Relaxed structures: Pt3Cr on amorphous HfSiO4

The learned potential PET-MAD made the oxide and the electrode by melting and quenching. DFT then relaxed the atoms toward forces of 0.1 eV/Å.

A periodic stack of oxide and electrode (Cr21Hf19O76Pt64Si19), relaxed in r2SCAN:
199
Lattice="10.5 0 0 0 10.5 0 0 0 27.5203" pbc="T T T"
O 7.04 6.612 0.132
Si 10.01 1.243 0.175
O 0.994 0.576 0.46
O 5.414 8.756 0.545
O 6.431 2.162 0.553
O 1.753 8.491 0.67
O 8.214 8.646 1.045
Hf 10.014 7.722 1.126
Si 6.747 7.918 1.071
Hf 5.428 0.516 1.184
O 10.421 5.794 1.152
O 3.564 6.2 1.272
O 9.102 1.06 1.452
O 3.466 0.468 1.797
O 5.533 4.645 1.881
O 8.589 4.046 2.171
Hf 1.777 9.84 2.243
Si 4.033 5.095 2.335
O 3.091 3.766 2.431
O 6.746 10.347 2.372
Hf 6.764 3.299 2.453
Si 9.679 5.179 2.46
O 10.368 9.221 2.477
O 6.433 7.417 2.582
O 5.289 1.891 2.831
O 8.896 6.623 2.855
Hf 8.593 10.275 3.036
Hf 3.391 2.009 3.216
O 2.539 8.571 3.501
O 0.221 4.923 3.643
O 1.588 0.813 3.678
Si 7.616 7.292 3.693
O 4.05 5.746 3.804
O 8.144 8.703 4.179
O 6.605 3.819 4.389
O 8.756 0.988 4.595
O 7.154 6.343 4.885
Si 2.278 8.246 5.073
O 3.333 1.673 5.184
Si 2.007 0.756 5.31
O 0.934 7.359 5.265
Si 3.743 5.822 5.384
Si 6.535 4.976 5.506
Hf 0.557 5.436 5.514
O 9.597 3.625 5.706
O 3.508 7.399 5.724
O 2.424 4.968 5.792
O 2.21 9.719 5.785
O 5.053 5.245 6.119
O 0.817 1.388 6.167
Hf 9.419 1.641 6.303
O 7.394 4.692 6.842
Si 8.936 4.312 7.073
O 9.939 5.558 7.243
O 8.908 2.947 7.943
Pt 8.357 10.175 8.299
Pt 5.763 10.254 8.286
Pt 0.506 10.018 8.708
Pt 3.153 10.232 8.669
Pt 4.554 2.226 9.079
Pt 1.82 1.853 9.225
Pt 4.5 8.058 9.229
Pt 1.833 7.851 9.332
Pt 9.653 7.753 9.4
Pt 7.063 8.073 9.439
Pt 9.68 1.667 9.541
Pt 4.982 5.549 9.452
Cr 7.08 1.276 9.756
Pt 2.744 4.196 9.993
Pt 6.48 3.604 10.276
Pt 0.651 5.933 10.745
Cr 9.381 9.928 10.713
Pt 5.05 0.371 10.757
Pt 8.81 4.885 10.81
Cr 6.807 6.131 10.878
Pt 0.553 3.252 11.186
Pt 2.89 9.385 11.244
Cr 0.795 0.564 11.253
Pt 3.279 6.589 11.318
Cr 0.402 8.574 11.443
Cr 4.482 4.321 11.629
Pt 8.431 2.366 11.738
Pt 5.529 8.47 11.726
Pt 3.19 1.962 11.775
Pt 8.217 8.04 11.992
Pt 7.201 0.09 12.219
Pt 5.755 2.352 12.757
Cr 9.539 6.106 12.817
Pt 5.459 6.163 12.937
Cr 4.254 10.47 13.147
Cr 1.138 1.796 13.176
Pt 2.275 4.041 13.25
Pt 1.51 6.579 13.248
Pt 9.602 0.332 13.305
Pt 7.465 4.47 13.382
Pt 1.654 9.832 13.442
Cr 3.645 8.278 13.489
Pt 9.98 3.7 13.621
Pt 9.977 8.311 14.028
Cr 7.925 2.069 14.148
Pt 6.011 8.967 14.348
Pt 4.634 4.158 14.425
Pt 3.307 1.776 14.617
Pt 7.764 6.921 14.555
Pt 5.977 1.119 15.135
Pt 10.229 5.89 15.252
Pt 4.544 6.892 15.325
Pt 1.774 8.001 15.526
Pt 1.05 2.895 15.598
Pt 2.382 5.282 15.659
Pt 3.756 9.854 15.768
Pt 0.959 0.146 15.862
Pt 8.778 0.652 15.947
Pt 6.636 4.794 15.979
Pt 8.941 3.394 16.096
Cr 8.633 8.691 16.228
Cr 6.694 7.224 16.817
Pt 6.453 9.703 16.911
Pt 4.98 2.811 16.953
Cr 2.673 1.584 17.111
Cr 2.536 3.678 17.614
Pt 4.493 5.432 17.604
Pt 0.303 4.769 17.739
Pt 10.31 7.453 17.7
Cr 0.273 2.024 17.751
Cr 1.94 9.041 17.756
Pt 8.294 5.696 17.875
Pt 4.42 8.166 17.859
Pt 2.252 6.665 18.083
Pt 10.035 10.016 18.123
Cr 8.002 8.156 18.296
Pt 4.55 0.352 18.37
Pt 8.521 3.13 18.732
Cr 6.327 4.248 18.688
Pt 7.525 0.566 18.867
Cr 3.594 2.562 19.097
Pt 1.898 0.546 19.194
Cr 6.006 2.551 19.525
Pt 1.238 3.145 19.784
O 6.97 8.156 20.016
Pt 9.765 1.31 20.136
O 6.3 5.394 20.148
Si 6.837 6.768 20.856
O 2.864 5.718 21.232
Hf 6.81 9.925 21.185
O 5.589 3.081 21.381
O 8.32 6.432 21.38
O 10.197 8.499 21.499
O 4.957 10.237 21.52
Hf 4.692 5.116 21.555
O 0.271 5.921 21.677
O 5.617 6.848 21.903
Si 9.68 7.042 21.939
Si 1.663 5.338 22.228
O 7.24 1.104 22.322
O 1.531 3.731 22.316
O 2.515 9.585 22.267
Si 3.801 0.004 22.615
O 0.646 1.149 22.598
Hf 9.185 1.899 22.706
Si 6.491 2.567 22.671
O 7.442 8.726 22.685
O 3.358 1.552 22.762
O 7.867 3.421 22.782
Hf 0.642 9.663 22.805
O 4.45 4.895 23.442
O 9.436 7.244 23.608
O 1.851 5.957 23.742
O 9.315 0.057 23.775
Hf 1.859 2.358 23.771
O 5.702 2.435 24.04
Si 7.89 7.888 23.978
O 4.409 10.109 24.102
O 10.051 2.778 24.417
O 7.106 6.585 24.443
O 0.968 8.771 24.571
Hf 3.514 5.151 25.129
O 2.214 0.698 25.219
O 2.452 3.542 25.218
Hf 0.538 6.715 25.194
Si 8.594 10.393 25.223
O 8.046 8.872 25.268
Si 3.736 0.091 25.481
O 7.537 1.012 25.529
Si 9.464 3.597 25.732
O 10.048 5.099 25.673
O 7.814 3.825 25.886
Hf 6.163 2.393 25.996
O 4.791 6.658 26.034
O 5.154 4.177 26.109
Hf 6.574 5.638 26.057
O 2.252 6.538 26.208
O 9.762 0.135 26.387
O 3.252 9.305 26.358
O 4.732 0.92 26.465
Hf 1.187 9.604 26.454
O 10.342 7.963 26.671
O 9.956 2.708 27.019
Hf 3.651 7.537 27.405

A periodic stack of oxide and electrode (Cr21Hf19O76Pt64Si19), relaxed in r2SCAN:
199
Lattice="10.5 0 0 0 10.5 0 0 0 27.404" pbc="T T T"
Hf 9.948 5.101 0.043
O 2.627 0.314 0.344
O 8.762 1.42 0.339
O 5.248 1.251 0.365
O 1.378 4.674 0.407
O 1.786 7.951 0.42
O 3.818 5.677 0.474
O 7.531 9.197 0.868
Hf 5.725 9.837 0.894
O 3.491 3.037 0.99
Si 2.82 4.57 1.078
Hf 1.216 9.778 1.178
Hf 8.639 7.743 1.53
Si 9.506 1.902 1.681
O 9.696 3.498 1.652
O 6.114 4.192 1.826
O 0.401 1.12 1.968
O 9.652 5.924 1.977
Hf 5.215 2.528 2.13
O 7.027 6.72 2.111
O 4.508 9.011 2.254
O 6.319 0.763 2.568
O 10.155 8.788 2.581
O 2.772 4.787 2.676
Si 6.536 5.392 2.876
O 2.324 10.327 3.033
O 8.682 1.641 3.059
Hf 9.673 4.607 3.481
Si 3.608 9.381 3.496
Si 7.518 0.635 3.659
O 7.739 4.747 3.749
O 8.048 9.597 3.759
O 5.287 5.746 3.871
Hf 1.15 1.185 4.023
O 1.037 3.262 3.96
O 5.054 2.733 4.067
Si 1.982 4.649 4.058
Si 9.591 9.139 4.105
O 0.813 5.756 4.206
O 2.899 8.138 4.259
O 4.436 10.251 4.575
O 10.369 10.408 4.721
O 9.56 7.84 5.041
O 7.21 1.191 5.12
O 3.121 4.737 5.194
Si 4.569 5.504 5.292
O 2.369 1.113 5.512
O 9.638 4.709 5.617
Si 3.687 0.282 5.929
Hf 5.979 2.538 5.856
Si 2.988 7.867 5.87
O 4.303 6.924 6.041
O 5.52 4.581 6.244
Hf 10.333 6.49 6.243
O 1.677 7.175 6.427
O 3.196 9.34 6.606
O 4.712 1.265 6.654
Pt 8.418 3.767 6.966
Pt 7.644 10.367 7.788
Pt 6.431 7.947 7.93
Cr 6.304 4.939 7.982
Pt 8.424 6.221 8.226
Pt 9.816 1.794 8.387
Pt 6.965 2.383 8.636
Pt 4.894 9.846 8.839
Pt 2.13 9.351 8.866
Pt 10.251 4.612 9.169
Pt 4.707 6.306 9.231
Cr 8.448 8.536 9.165
Pt 2.401 4.879 9.334
Pt 0.152 7.433 9.25
Pt 3.001 1.295 9.395
Pt 4.702 3.701 9.398
Cr 10.253 10.028 9.518
Cr 8.299 0.588 10.001
Pt 7.424 4.449 10.307
Pt 1.088 2.687 10.435
Cr 9.026 2.684 10.454
Pt 5.282 1.462 10.565
Pt 6.913 7.099 10.553
Pt 2.634 7.281 10.584
Pt 6.589 9.643 10.941
Cr 3.551 9.749 10.907
Cr 1.24 9.395 11.172
Cr 1.188 5.197 11.332
Pt 9.23 6.023 11.421
Pt 9.136 8.859 11.583
Pt 5.239 5.222 11.773
Pt 10.1 0.874 11.903
Pt 7.372 1.567 12.165
Pt 4.918 7.849 12.196
Pt 2.32 0.89 12.331
Pt 2.633 3.541 12.518
Pt 9.921 3.654 12.451
Cr 5.114 2.802 12.559
Pt 0.66 7.38 12.597
Cr 7.164 3.953 12.857
Pt 4.946 0.134 12.953
Cr 7.274 7.14 13.013
Pt 2.916 6.096 13.088
Pt 2.76 8.913 13.304
Cr 7.061 9.084 13.369
Pt 8.976 5.654 14.139
Pt 8.7 0.425 14.196
Pt 5.062 4.679 14.327
Pt 9.298 8.306 14.263
Pt 3.611 1.852 14.549
Pt 0.946 2.701 14.483
Pt 0.873 0.007 14.565
Pt 6.267 2.199 14.643
Pt 8.767 3.077 14.798
Pt 5.046 8.575 14.83
Pt 0.955 5.336 15.098
Pt 1.231 7.956 15.304
Pt 6.808 6.371 15.52
Pt 3.668 6.504 15.698
Cr 3.111 10.019 15.705
Pt 7.389 9.058 15.956
Pt 3.161 3.921 16.061
Cr 9.932 1.272 16.241
Cr 1.8 1.566 16.528
Cr 8.917 5.131 16.498
Pt 6.64 3.872 16.768
Pt 7.341 1.123 16.896
Cr 0.585 3.581 16.899
Cr 1.148 9.812 17.021
Pt 4.749 1.937 17.168
Pt 5.191 9.848 17.189
Cr 9.007 3.061 17.433
Pt 9.262 9.84 17.643
Pt 5.572 7.199 17.722
Pt 8.278 7.221 17.734
Pt 2.966 8.156 17.687
Pt 0.328 7.649 17.843
Pt 2.011 5.591 17.901
Cr 4.542 4.916 17.952
Pt 2.966 0.277 18.317
Pt 0.361 1.415 18.514
Pt 2.558 2.974 18.507
Pt 9.953 5.159 18.616
Cr 5.203 3.576 19.036
Pt 7.206 5.056 19.024
O 0.118 1.844 20.696
O 1.089 9.748 20.802
O 4.709 3.62 21.009
O 10.238 4.549 21.041
O 7.779 5.662 21.224
O 9.962 7.183 21.246
Si 0.424 0.491 21.549
Si 0.411 3.2 21.631
O 2.048 3.325 21.563
Si 9.329 5.774 21.685
Hf 5.962 5.084 21.879
Si 3.572 3.015 22.041
O 9.556 10.198 22.051
O 3.816 1.454 22.343
O 4.743 6.508 22.317
Hf 0.582 8.417 22.263
O 2.589 8.908 22.704
O 1.286 0.786 22.927
O 10.139 2.694 22.953
O 1.457 6.643 23.136
O 9.547 5.632 23.302
O 3.92 3.886 23.391
O 7.032 0.804 23.54
O 6.733 4.679 23.607
Hf 3.429 7.307 23.556
Hf 3.258 0.101 23.657
O 7.407 8.486 23.79
Hf 8.602 10.06 23.752
O 1.261 4.194 23.975
Si 0.516 5.591 24.022
O 4.732 8.898 24.127
O 10.248 8.723 24.153
Hf 0.779 2.304 24.584
Si 6.182 8.553 24.851
Si 6.368 0.967 24.991
O 4.755 1.131 25.016
Si 3.67 4.238 24.98
O 9.497 0.897 25.077
O 3.465 5.863 25.076
O 2.218 0.854 25.171
O 2.352 8.128 25.3
Hf 6.623 5.114 25.5
O 6.096 7.061 25.514
O 0.33 6.043 25.566
O 2.619 3.225 25.701
O 6.651 9.958 25.696
O 7.268 2.1 25.778
O 5.042 3.955 25.817
Hf 0.417 8.146 26.023
O 10.026 3.054 26.099
Si 8.844 1.91 26.201
Hf 3.538 1.65 26.713
O 8.123 4.78 26.654
Hf 3.421 7.327 26.861
O 4.717 8.731 27.005
O 10.485 9.736 27.087
O 9.47 7.184 27.219

A periodic stack of oxide and electrode (Cr21Hf19O76Pt64Si19), relaxed in r2SCAN:
199
Lattice="10.5 0 0 0 10.5 0 0 0 27.155" pbc="T T T"
Hf 1.038 2.017 0.17
O 3.226 5.184 0.325
O 9.641 1.724 0.478
Hf 10.056 6.028 0.513
Si 1.934 8.729 0.623
O 1.015 7.409 0.705
O 7.929 9.459 0.882
O 5.327 6.902 1.181
Si 4.942 8.477 1.269
O 1.106 10.017 1.298
O 8.636 6.861 1.436
O 3.337 8.575 1.464
O 2.05 2.263 1.874
O 7.466 2.595 1.867
O 0.054 4.649 1.878
Hf 4.239 5.483 1.907
O 4.608 3.283 2.049
O 5.815 8.994 2.534
Si 6.169 3.201 2.628
Hf 8.016 8.37 2.593
Si 3.391 2.238 2.693
O 4.2 0.866 2.784
O 6.272 4.82 2.895
Si 0.463 9.993 2.851
O 9.87 8.838 3.04
O 10.24 0.895 3.213
O 3.052 6.103 3.308
Si 10.316 4.737 3.461
Hf 8.47 1.572 3.685
O 7.533 10.364 3.748
O 8.725 4.559 3.796
O 1.746 9.744 3.806
O 6.261 2.315 3.97
O 0.462 6.114 4.031
O 7.434 6.944 4.012
Hf 5.458 10.468 3.994
Si 7.328 5.37 4.149
O 3.141 2.916 4.152
O 0.527 3.506 4.272
Si 2.004 6.259 4.547
O 4.214 9.118 4.674
Si 2.644 9.141 5.002
Si 1.923 3.47 5.114
O 6.721 4.616 5.446
O 2.145 7.641 5.351
O 2.276 4.999 5.54
O 8.275 1.975 5.569
O 5.138 1.036 5.777
Hf 6.517 2.737 6.152
O 2.485 10.162 6.261
O 1.931 2.513 6.388
Hf 3.473 1.37 6.893
O 4.679 3.101 7.266
Pt 9.455 0.422 7.981
Pt 5.258 9.077 8.046
Pt 10.322 8.285 8.064
Pt 1.977 9.9 8.353
Pt 6.904 0.776 8.485
Pt 7.897 3.252 8.578
Pt 7.77 8.744 8.571
Pt 8.32 6.142 8.688
Pt 10.357 4.157 8.813
Cr 4.81 3.157 9.036
Pt 1.252 6.301 9.051
Pt 4.278 0.666 9.328
Pt 0.973 1.782 9.443
Cr 5.934 7.123 9.354
Pt 3.438 7.819 9.527
Cr 10.446 9.882 9.915
Pt 3.569 5.168 9.97
Pt 6.274 4.774 10.131
Cr 3.129 2.643 10.364
Cr 10.107 7.652 10.389
Pt 9.001 1.554 10.488
Pt 6.393 2.056 10.718
Cr 8.89 4.659 10.654
Pt 5.725 9.183 10.805
Pt 2.197 10.278 10.95
Pt 0.894 3.815 11.242
Cr 1.683 7.488 11.248
Pt 8.293 9.478 11.175
Pt 7.703 6.851 11.295
Cr 4.942 6.817 11.425
Cr 4.498 3.573 11.824
Pt 4.362 1.04 12.074
Cr 0.401 1.351 12.205
Pt 10.136 5.991 12.327
Pt 0.197 9.244 12.366
Pt 8.975 3.224 12.575
Pt 2.735 5.471 12.599
Pt 3.883 8.806 12.644
Pt 6.26 5.208 12.866
Pt 2.44 2.589 13.061
Cr 6.188 7.806 13.145
Pt 8.662 0.621 13.274
Pt 6.451 2.533 13.335
Pt 8.697 8.099 13.602
Pt 6.143 10.256 13.661
Pt 2.134 10.482 13.819
Pt 1.871 7.663 13.862
Pt 0.686 4.247 14.127
Cr 4.452 6.732 14.118
Pt 4.301 4.145 14.377
Pt 4.263 1.353 14.818
Pt 0.111 1.552 14.828
Pt 7.591 6.062 14.984
Pt 10.343 6.572 15.135
Pt 8.832 3.696 15.17
Pt 0.076 9.295 15.331
Cr 8.04 9.87 15.355
Cr 2.374 5.533 15.566
Pt 5.933 8.32 15.696
Pt 2.212 2.934 15.923
Cr 8.208 1.463 15.984
Pt 6.177 3.017 15.985
Pt 3.171 7.823 16.129
Cr 6.122 0.42 16.152
Cr 2.599 0.238 16.267
Pt 5.327 5.714 16.267
Cr 8.486 7.899 16.268
Cr 0.409 4.671 16.612
Cr 7.684 4.742 17.069
Pt 4.187 1.805 17.546
Pt 9.473 0.183 17.645
Pt 4.335 9.606 17.664
Pt 3.435 4.411 17.759
Pt 1.442 9.288 17.765
Pt 9.465 2.836 17.873
Pt 7.108 9.442 17.915
Pt 1.318 1.481 17.969
Pt 1.455 6.588 18.064
Pt 6.983 1.655 18.18
Pt 6.987 6.813 18.277
Pt 9.575 8.05 18.267
Pt 4.231 6.888 18.384
Cr 1.287 3.901 18.518
Pt 9.428 5.415 18.458
Pt 5.976 4.25 18.62
O 1.27 4.549 20.256
Si 0.825 6.292 20.448
O 0.53 7.961 20.43
O 9.758 5.83 20.841
O 6.131 9.553 20.808
O 3.364 10.341 20.874
O 8.788 9.283 20.985
O 6.417 4.348 21.302
O 2.06 2.143 21.353
O 0.696 10.324 21.376
O 4.256 7.898 21.485
Si 10.316 8.971 21.482
Si 4.61 9.466 21.46
Si 2.109 0.566 21.62
Si 7.375 8.779 21.551
Hf 8.074 5.291 21.725
O 7.232 7.168 21.718
O 1.696 6.284 21.926
Hf 1.683 3.954 22.193
O 3.552 4.602 22.198
O 8.766 3.569 22.634
Hf 5.277 3.917 22.886
O 10.186 8.238 22.923
O 8.211 0.835 22.96
Hf 3.683 6.708 22.959
O 4.786 10.103 22.952
O 7.173 9.08 23.169
O 2.282 0.445 23.318
O 0.095 1.916 23.258
Si 8.984 2.138 23.347
O 6.055 2.209 23.296
O 0.333 4.92 23.48
O 5.462 5.795 23.545
O 2.357 8.251 23.574
O 8.072 5.772 23.799
Hf 6.456 0.434 23.911
Hf 0.807 6.921 23.906
O 2.199 2.997 24.037
Hf 6.718 7.339 24.102
Si 1.411 1.588 24.153
O 4.781 7.995 24.425
O 2.564 5.905 24.542
Hf 3.474 9.522 24.673
Hf 9.354 4.616 24.819
O 8.702 2.599 24.93
O 4.561 3.622 24.962
O 4.618 0.783 25.176
O 1.151 0.992 25.591
O 10.219 6.36 25.556
O 7.298 0.212 25.771
Hf 2.717 4.332 25.781
O 7.356 8.045 25.793
Si 4.648 2.25 25.916
O 0.83 3.794 26.341
O 2.412 9.095 26.275
O 3.215 2.439 26.666
O 8.633 4.452 26.746
Si 7.075 9.38 26.7
O 6.004 2.434 26.757
Hf 8.021 2.522 26.927
O 5.454 9.272 27.092

A periodic stack of oxide and electrode (Cr21Hf19O76Pt64Si19), relaxed in r2SCAN:
199
Lattice="10.5 0 0 0 10.5 0 0 0 26.8456" pbc="T T T"
O 8.898 2.09 0.296
Si 5.983 6.979 0.269
Hf 4.694 1.862 0.438
O 5.088 5.646 0.36
Si 10.489 2.157 0.489
O 3.397 10.441 0.451
O 6.37 2.838 0.591
O 1.581 4.924 0.703
O 0.636 0.691 0.753
O 9.732 6.881 0.909
Si 7.844 2.96 1.162
O 8.291 4.492 1.248
Hf 1.142 6.808 1.26
O 9.337 9.36 1.278
O 3.523 3.284 1.468
O 6.585 7.277 1.784
O 1.483 9.016 1.825
Si 0.126 10.087 1.823
O 0.227 2.939 1.926
Si 3.06 9.737 1.884
O 5.59 0.805 2.029
O 4.12 8.591 2.242
Hf 8.417 6.125 2.339
Hf 2.073 3.995 2.504
O 2.67 6.137 2.565
O 7.939 2.117 2.667
O 2.94 0.323 3.083
Si 6.55 1.309 3.195
O 10.371 0.258 3.28
O 10.445 6.073 3.319
Hf 5.652 8.317 3.476
O 7.72 4.858 3.735
O 7.815 7.584 3.828
Hf 10.063 2.097 3.937
O 7.115 10.377 3.91
O 1.396 2.789 3.988
Si 3.343 6.106 4.084
O 4.836 6.694 4.176
O 5.896 2.24 4.306
O 3.126 4.494 4.283
Si 3.358 0.072 4.67
O 4.682 9.642 4.686
O 2.306 6.917 5.025
Hf 0.469 6.371 5.248
Si 7.905 4.535 5.277
O 3.571 1.527 5.421
O 8.981 3.278 5.387
Si 8.328 7.599 5.354
O 2.073 9.865 5.362
O 9.873 8.166 5.521
Si 7.393 10.233 5.52
O 0.424 1.61 5.836
O 8.579 6.028 5.832
O 8.924 0.136 5.867
Hf 2.185 3.106 5.892
O 7.21 8.653 5.949
O 0.796 4.597 5.965
O 6.605 4.165 6.14
Hf 5.396 2.516 6.234
Hf 0.379 10.017 6.329
O 6.688 0.857 6.404
O 3.905 3.885 6.637
Cr 9.649 2.469 7.22
Cr 8.445 1.194 7.598
Pt 0.706 4.948 8.202
Pt 2.425 9.53 8.189
Cr 3.697 4.648 8.371
Pt 6.327 4.782 8.527
Pt 0.434 7.594 8.499
Pt 4.201 0.981 8.579
Pt 1.937 2.6 8.64
Pt 0.261 0.528 8.772
Pt 8.79 9.186 8.938
Pt 6.258 9.813 8.908
Pt 6.544 2.204 9.01
Pt 8.397 6.54 9.043
Pt 8.831 3.841 9.089
Pt 5.703 7.28 9.142
Pt 3.035 7.088 9.217
Cr 4.217 3.298 9.542
Pt 8.704 1.346 10.248
Cr 1.976 4.78 10.213
Cr 1.528 8.896 10.327
Cr 10.252 5.505 10.475
Pt 4.143 9.267 10.581
Pt 2.325 0.767 10.654
Cr 5.858 0.628 10.83
Cr 6.752 5.468 10.765
Cr 9.915 7.972 10.775
Pt 0.45 2.856 11.045
Pt 4.277 5.503 11.05
Pt 7.874 9.441 11.531
Pt 5.752 3.161 11.601
Pt 1.67 6.827 11.67
Pt 10.42 10.393 11.676
Pt 5.794 7.665 11.765
Pt 3.004 3.146 11.86
Pt 8.408 3.975 11.891
Pt 8.353 6.781 12.139
Pt 4.304 0.766 12.655
Pt 7.348 1.317 12.652
Pt 2.185 9.427 12.709
Pt 0.302 4.816 12.959
Cr 1.764 1.379 13.084
Pt 6.027 5.23 13.251
Pt 9.894 2.078 13.429
Pt 3.153 5.247 13.472
Cr 6.391 9.573 13.543
Pt 0.031 7.536 13.714
Pt 8.938 10.098 14.068
Cr 8.542 5.46 14.178
Pt 5.198 7.544 14.332
Pt 3.373 2.789 14.626
Pt 7.468 3.285 14.558
Pt 2.681 7.692 14.558
Pt 7.809 7.769 14.649
Pt 5.738 1.213 14.804
Pt 3.148 0.043 15.056
Cr 1.436 5.542 15.234
Pt 0.981 1.634 15.486
Pt 9.974 3.915 15.471
Pt 0.66 9.332 15.619
Cr 8.916 1.431 15.706
Cr 3.643 5.36 15.862
Pt 6.46 5.545 15.976
Pt 5.963 9.398 16.041
Pt 9.741 6.617 16.153
Cr 1.986 3.86 16.428
Pt 5.241 3.204 16.544
Cr 8.833 9.229 16.575
Cr 1.663 7.212 16.837
Pt 4.399 7.531 16.986
Pt 7.778 3.052 17.243
Pt 4.623 0.754 17.376
Pt 7.401 0.509 17.475
Pt 7.338 7.705 17.544
Pt 2.527 9.472 17.637
Pt 10.19 0.542 17.712
Cr 10.476 8.477 17.927
Pt 2.215 1.602 18.039
Pt 10.366 3.219 18.016
Pt 8.333 5.383 18.049
Pt 4.682 5.169 18.168
Pt 0.297 5.897 18.489
Cr 4.266 2.789 18.732
Pt 2.26 4.13 18.859
Pt 2.729 6.854 18.941
O 0.079 8.544 19.874
O 8.52 9.981 20.352
O 6.525 1.107 20.495
O 4.738 2.888 20.485
Si 1.242 7.466 20.601
Si 10.012 9.764 20.868
O 0.601 0.413 21.059
Si 7.219 10.356 21.237
O 1.805 3.807 21.292
Si 6.078 2.399 21.371
O 6.218 9.086 21.395
O 0.323 6.464 21.543
O 7.271 3.462 21.603
O 2.093 8.422 21.592
Hf 3.343 2.858 22.271
O 3.056 0.889 22.391
O 10.083 9.077 22.351
O 4.065 4.691 22.611
Hf 1.658 10.134 22.628
O 7.699 0.33 22.691
Hf 0.711 4.681 22.689
O 5.391 2.112 22.805
O 5.094 7.11 22.767
Si 6.158 8.321 22.832
O 9.227 5.381 23.173
O 7.641 7.787 23.185
Hf 9.551 7.371 23.26
Hf 7.802 3.967 23.445
O 10.063 3.109 23.509
Si 4.877 5.693 23.512
O 1.981 3.28 23.83
O 1.286 6.262 23.94
O 6.264 5.092 24.044
O 5.579 9.38 23.953
O 0.879 0.769 24.154
Hf 6.88 0.745 24.444
Si 0.719 2.339 24.389
O 2.69 8.656 24.361
O 7.628 2.511 24.691
O 3.754 6.088 24.772
Si 2.369 7.097 24.779
O 9.986 8.009 25.046
Hf 4.228 9.514 25.494
O 5.175 0.76 25.636
O 7.855 10.043 25.639
O 4.019 3.157 25.827
O 0.658 2.723 25.986
O 7.326 7.028 26.234
O 2.142 7.14 26.393
Hf 8.698 8.468 26.406
Hf 3.469 4.777 26.576
O 5.034 8.176 26.553
